Relaxed structures from a DFT study of these cases:
- an inhibitor layer of octylphosphonic acid (bound by OctPO3H2 + OH* → PC8H18O3* + H2O) on amorphous SiO2 with 4.1 OH per nm²
- a full inhibitor layer of octylphosphonic acid (bound by OctPO3H2 + OH* → PC8H18O3* + H2O) on amorphous SiO2 with 4.1 OH per nm²

They can include metastable forms and reference structures, such as a clean host or a free molecule. Learned potentials proposed many of the starting structures, and made any amorphous part.

A slab (H12O60Si29), relaxed in r2SCAN+rVV10 with the first 34 atoms held:
101
Lattice="12.0481 0 0 -0.1842 12.0409 0 0 0 37.5" pbc="T T F"
H 6.495 8.504 6
H 1.397 2.37 6.221
H 5.891 4.253 6.189
H 11.44 11.547 6.235
O 0.269 11.591 6.618
O 0.771 2.226 6.933
O 8.161 3.645 7.092
H 10.633 4.226 7.212
Si 6.606 3.958 7.436
Si 6.571 8.685 7.449
Si 0.771 0.764 7.654
O 7.192 10.182 7.743
H 2.94 4.14 7.884
Si 9.444 3.98 8.027
O 5.941 2.668 8.148
O 7.549 7.546 8.092
O 5.076 8.57 8.086
O 2.237 0.405 8.21
O 6.488 5.182 8.481
O 9.145 0.083 8.704
O 11.695 0.874 8.784
O 9.067 5.368 8.81
O 3.884 10.753 8.875
O 9.703 2.679 8.951
Si 7.654 6.183 8.968
Si 7.948 10.878 9.001
Si 3.326 0.06 9.347
Si 10.2 1.178 9.301
Si 4.285 9.267 9.312
O 8.806 9.659 9.647
O 2.968 8.441 9.835
O 6.863 11.426 10.101
O 5.329 9.28 10.562
O 2.308 11.819 10.685
Si 3.017 4.295 9.329
O 3.015 5.892 9.455
O 4.471 1.165 9.66
Si 5.367 2.515 9.67
O 4.386 3.748 9.988
O 1.809 3.596 10.157
O 7.322 6.418 10.536
Si 2.854 7.019 10.569
O 6.529 2.623 10.811
O 10.353 1.096 10.902
Si 9.196 9.473 11.216
O 1.409 6.781 11.274
O 11.729 3.279 11.548
O 10.681 9.995 11.502
O 4.135 7.027 11.575
Si 1.298 3.309 11.669
O 9 7.959 11.715
Si 7.107 11.492 11.705
O 9.043 3.182 11.775
Si 10.452 2.365 11.912
Si 4.96 8.401 11.91
O 7.968 0.862 12.032
Si 7.61 2.435 12.011
Si 7.655 7.082 11.966
Si 2.011 0.28 12.142
O 8.178 10.362 12.104
O 1.946 1.913 12.218
O 0.335 11.779 12.372
O 6.407 7.998 12.489
O 1.689 4.568 12.65
Si 1.18 6.119 12.74
O 5.864 11.326 12.726
O 3.964 9.255 12.846
Si 11.429 10.57 12.813
O 7.939 6.052 13.172
O 11.714 6.14 13.343
O 2.765 11.621 13.268
O 10.726 1.831 13.403
O 0.229 9.308 13.361
O 7.136 2.756 13.524
O 1.966 7.168 13.713
O 10.374 11.218 13.887
Si 3.371 10.275 13.956
Si 1.175 8.449 14.366
Si 5.953 11.278 14.378
Si 10.308 0.698 14.47
H 8.012 10.411 14.482
Si 8.234 6.464 14.731
O 8.748 0.925 14.805
Si 11.195 6.602 14.832
O 9.704 7.184 14.757
Si 7.39 1.847 14.876
O 2.282 9.495 14.882
O 7.135 10.261 14.853
O 4.574 10.673 14.936
O 6.229 0.728 14.953
H 7.03 8.347 15.131
O 7.111 7.41 15.365
O 0.153 7.75 15.421
O 8.34 5.114 15.634
O 11.261 0.961 15.752
O 11.109 5.312 15.829
H 11.837 4.691 15.902
H 9.246 4.93 15.932
H 7.543 3.698 16.068
O 7.33 2.751 16.186
H 11.175 0.4 16.524

A slab (C40H97O70P5Si29), relaxed in r2SCAN+rVV10 with the first 34 atoms held:
241
Lattice="12.0481 0 0 -0.1842 12.0409 0 0 0 37.5" pbc="T T F"
H 6.495 8.504 6
H 1.397 2.37 6.221
H 5.891 4.253 6.189
H 11.44 11.547 6.236
O 0.269 11.591 6.618
O 0.771 2.226 6.933
O 8.161 3.645 7.092
H 10.633 4.226 7.212
Si 6.606 3.958 7.436
Si 6.571 8.685 7.449
Si 0.771 0.764 7.654
O 7.192 10.182 7.743
H 2.94 4.14 7.884
Si 9.444 3.98 8.027
O 5.941 2.668 8.148
O 7.549 7.546 8.092
O 5.076 8.57 8.086
O 2.237 0.405 8.21
O 6.488 5.182 8.481
O 9.145 0.083 8.704
O 11.695 0.874 8.784
O 9.067 5.368 8.81
O 3.884 10.753 8.875
O 9.703 2.679 8.951
Si 7.654 6.183 8.968
Si 7.948 10.878 9.001
Si 3.326 0.06 9.347
Si 10.2 1.178 9.301
Si 4.285 9.267 9.312
O 8.806 9.659 9.647
O 2.968 8.441 9.835
O 6.863 11.426 10.101
O 5.329 9.28 10.562
O 2.308 11.819 10.685
Si 2.983 4.285 9.328
O 2.921 5.877 9.487
O 4.471 1.171 9.667
Si 5.358 2.531 9.684
O 4.367 3.762 9.977
O 1.782 3.529 10.118
O 7.351 6.427 10.547
Si 2.827 7.027 10.586
O 10.281 1.069 10.909
O 6.475 2.662 10.892
Si 9.227 9.479 11.199
O 1.39 6.859 11.323
O 10.732 9.982 11.41
O 11.706 3.218 11.538
O 4.144 7.008 11.548
Si 1.276 3.292 11.643
O 9.01 7.984 11.733
Si 7.11 11.46 11.694
O 9.004 3.161 11.771
Si 10.412 2.34 11.919
Si 4.955 8.385 11.9
Si 7.675 7.089 11.988
Si 2.01 0.297 12.132
Si 7.566 2.466 12.091
O 8.26 10.421 12.078
O 7.802 0.868 12.156
O 1.969 1.927 12.223
O 0.317 11.838 12.32
O 6.403 7.998 12.499
O 1.646 4.59 12.558
O 5.836 11.074 12.618
Si 11.445 10.591 12.721
Si 1.125 6.118 12.751
O 3.897 9.19 12.835
O 7.978 6.09 13.207
O 11.64 6.144 13.319
O 0.286 9.352 13.261
O 2.734 11.593 13.262
O 10.645 1.824 13.422
O 7.275 2.834 13.679
O 1.89 7.141 13.776
O 10.361 11.197 13.774
Si 3.304 10.226 13.93
Si 5.876 11.195 14.24
Si 1.105 8.463 14.336
O 4.046 4.921 14.428
Si 10.329 0.627 14.459
O 6.17 0.701 14.556
H 3.143 4.66 14.748
Si 7.943 6.429 14.833
Si 11.094 6.612 14.795
O 9.57 7.027 14.808
O 7.178 10.334 14.754
O 8.779 0.873 14.905
Si 7.392 1.7 14.856
O 6.263 5.882 14.862
O 2.235 9.472 14.898
O 4.546 10.597 14.893
O -0.021 7.862 15.341
O 1.609 4.369 15.398
O 7.387 7.931 15.443
H 9.89 9.458 15.367
P 4.978 5.452 15.563
O 11.318 0.636 15.724
H 4.318 7.742 15.675
O 11.351 5.402 15.879
P 7.619 9.371 15.891
O 8.339 5.36 16.047
H 11.618 1.494 16.072
C 9.313 9.732 16.249
C 4.207 6.88 16.34
O 7.072 2.17 16.401
P 0.501 4.485 16.367
H 3.133 6.67 16.407
H 9.378 10.819 16.358
O 5.2 4.398 16.632
O 11.817 3.14 16.69
H 10.799 3.287 16.923
H 4.804 2.915 17.054
O 6.732 9.603 17.121
O 9.422 3.441 17.204
H 6.425 10.602 17.25
O 6.012 11.933 17.221
O 4.796 1.981 17.424
P 8.615 4.683 17.41
H 10.914 8.897 17.382
P 6.224 1.358 17.483
H 6.409 4.463 17.464
C 9.841 9.046 17.515
H 5.876 7.346 17.614
H 9.403 8.052 17.611
C 4.804 7.154 17.718
H 1.287 6.214 17.809
H 4.022 9.166 17.767
H 3.096 4.522 17.889
C 1.033 5.156 17.944
O 7.228 4.495 18.093
H 10.341 6.173 18.169
H 4.715 6.247 18.321
H 1.998 3.296 18.479
C 2.216 4.369 18.518
C 4.155 8.324 18.454
H 8.984 1.832 18.594
H 0.182 5.112 18.629
C 9.445 5.732 18.612
H 9.998 10.872 18.584
H 8.461 0.177 18.825
H 3.148 8.025 18.775
C 9.572 9.879 18.761
H 8.77 6.543 18.9
H 8.493 10.018 18.878
C 6.915 1.642 19.11
C 8.369 1.189 19.226
H 5.838 9.355 19.289
H 6.796 2.69 19.385
H -0.071 8.362 19.423
H 10.399 4.018 19.493
H 0.065 10.094 19.642
C 4.978 8.79 19.66
H 6.264 1.048 19.763
C 9.808 4.875 19.832
H 6.035 6.934 19.921
H 4.653 4.39 20.024
C 2.528 4.76 19.957
H 2.684 5.845 20.022
H 10.697 0.164 20.065
C 11.665 9.189 20.074
C 10.146 9.327 20.061
H 10.89 1.892 20.183
H 3.668 2.965 20.288
H 8.893 4.454 20.265
H 9.686 8.359 20.293
H 4.389 9.489 20.263
C 3.743 4.034 20.525
H 11.465 6.101 20.463
C 5.509 7.667 20.543
H 1.652 4.541 20.584
C 10.424 1.03 20.677
C 8.91 1.208 20.653
H 1.966 7.953 20.843
C 10.586 5.618 20.909
H 9.849 9.999 20.876
H 4.679 7.123 21.013
H 2.151 9.684 21.006
H 8.648 2.156 21.139
H 7.242 8.789 21.139
H 8.43 0.418 21.246
H 9.977 6.425 21.329
H 0.611 12.028 21.297
C 1.697 8.805 21.479
C 0.183 8.97 21.472
H 0.91 1.7 21.633
H 11.561 3.825 21.577
H 7.669 6.367 21.568
C 6.483 8.149 21.61
H 11.763 8.088 21.926
C 0.499 0.758 22.021
C 3.875 4.202 22.034
C 11.037 4.681 22.022
C 11.027 0.852 22.062
H -0.095 9.82 22.108
H 5.066 2.435 22.241
H 6.001 3.917 22.283
H 3.927 5.27 22.281
C 7.176 6.995 22.321
H 5.967 8.782 22.343
H 2.955 3.83 22.508
H 10.157 4.264 22.526
H 0.768 5.771 22.524
H 10.433 11.984 22.523
C 5.066 3.459 22.632
H 2.809 11.689 22.576
H 10.729 1.683 22.713
H 6.417 6.359 22.788
H 3.37 8.504 22.838
H 8.965 8.067 22.912
C 2.282 8.606 22.87
H 3.054 1.368 22.951
C 11.949 5.343 23.044
C 2.659 0.407 23.289
H 1.878 7.705 23.34
C 1.139 0.449 23.367
C 8.189 7.441 23.364
H 11.424 6.185 23.508
H 2.046 9.451 23.522
H 0.845 3.507 23.607
H 0.573 11.531 23.735
H 8.684 6.589 23.836
H 0.825 1.2 24.1
C 0.393 4.371 24.109
C 5.05 3.405 24.161
H 7.712 8.028 24.152
H 3.113 0.18 24.255
H 5.781 2.668 24.506
H 4.07 3.033 24.484
H 2.269 5.336 24.505
H 4.654 5.524 24.5
H 6.354 5.074 24.628
H 11.583 3.981 24.672
C 5.335 4.74 24.839
C 1.41 4.971 25.077
H 0.542 6.953 25.333
H 1.794 4.178 25.727
H 5.23 4.663 25.923
C 0.852 6.099 25.937
H -0.019 5.763 26.506
H 1.597 6.457 26.65
